Relaxed crystal structures

HfW2O8 (C2/c), relaxed in r2SCANh:
{"group": "C2/c", "cell": {"a": 11.681, "b": 7.619, "c": 7.437, "beta": 122.26}, "sites": [["Hf", "4e", 0, 0.021, 0.25], ["W", "8f", 0.2256, 0.2733, 0.7609], ["O", "8f", 0.092, 0.1146, 0.5793], ["O", "8f", 0.1497, 0.4717, 0.6642], ["O", "8f", 0.1416, 0.2093, 0.2892], ["O", "8f", 0.1514, 0.171, 0.9372]]}

HfW2O8 (P-3m1), relaxed in r2SCANh:
{"group": "P-3m1", "cell": {"a": 5.851, "c": 6.149}, "sites": [["Hf", "1a", 0, 0, 0], ["W", "2d", "1/3", "2/3", 0.2883], ["O", "2d", "1/3", "2/3", 0.5671], ["O", "6i", 0.1669, 0.8331, 0.1912]]}

CdRe2O8 (P-3m1), relaxed in r2SCANh:
{"group": "P-3m1", "cell": {"a": 6.026, "c": 6.365}, "sites": [["Cd", "1a", 0, 0, 0], ["Re", "2d", "1/3", "2/3", 0.2904], ["O", "2d", "1/3", "2/3", 0.5576], ["O", "6i", 0.1774, 0.8226, 0.2009]]}

PbRe2O8 (P-3m1), relaxed in r2SCANh:
{"group": "P-3m1", "cell": {"a": 6.624, "c": 5.035}, "sites": [["Pb", "1a", 0, 0, 0], ["Re", "2d", "1/3", "2/3", 0.3568], ["O", "2d", "1/3", "2/3", 0.6947], ["O", "6i", 0.1901, 0.8099, 0.2512]]}

HfW2O8 (C2), relaxed in r2SCANh:
{"group": "I2", "cell": {"a": 5.047, "b": 10.765, "c": 4.896, "beta": 93.67}, "sites": [["Hf", "2a", 0, 0, 0], ["W", "2a", 0, 0.4829, 0], ["W", "2b", 0, 0.2588, 0.5], ["O", "4c", 0.3196, 0.0772, 0.2581], ["O", "4c", 0.7544, 0.9178, 0.2943], ["O", "4c", 0.8537, 0.159, 0.2463], ["O", "4c", 0.7421, 0.8462, 0.8169]]}

Ta2WO8 (Pmma), relaxed in r2SCANh:
{"group": "Pmma", "cell": {"a": 16.707, "b": 3.818, "c": 8.925}, "sites": [["Ta", "2e", 0.25, 0, 0.184], ["Ta", "2e", 0.25, 0, 0.5536], ["Ta", "4i", 0.4401, 0, 0.3161], ["W", "4i", 0.3706, 0, 0.8978], ["O", "2f", 0.25, 0.5, 0.2007], ["O", "2f", 0.25, 0.5, 0.5517], ["O", "4j", 0.4452, 0.5, 0.3028], ["O", "4j", 0.367, 0.5, 0.9072], ["O", "2e", 0.25, 0, 0.959], ["O", "4i", 0.3275, 0, 0.3787], ["O", "4i", 0.3684, 0, 0.1156], ["O", "4i", 0.3329, 0, 0.7053], ["O", "4i", 0.5263, 0, 0.1555], ["O", "2c", 0, 0, 0.5]]}

HfW2O8 (P2/c), relaxed in r2SCANh:
{"group": "P2/n", "cell": {"a": 9.532, "b": 5.85, "c": 4.934, "beta": 90.62}, "sites": [["Hf", "2e", 0.25, 0.6694, 0.25], ["W", "4g", 0.4835, 0.1763, 0.2591], ["O", "4g", 0.6104, 0.8948, 0.4459], ["O", "4g", 0.1031, 0.8923, 0.4249], ["O", "4g", 0.6256, 0.3389, 0.4066], ["O", "4g", 0.1244, 0.3955, 0.3785]]}

HfW2O8 (P2), relaxed in r2SCANh:
{"group": "P2", "cell": {"a": 4.853, "b": 5.847, "c": 4.946, "beta": 90.56}, "sites": [["Hf", "1c", 0.5, 0.665, 0], ["W", "1a", 0, 0.1996, 0], ["W", "1b", 0, 0.8478, 0.5], ["O", "2e", 0.2329, 0.8903, 0.1842], ["O", "2e", 0.8186, 0.1083, 0.3064], ["O", "2e", 0.2502, 0.3929, 0.1288], ["O", "2e", 0.754, 0.6598, 0.3417]]}
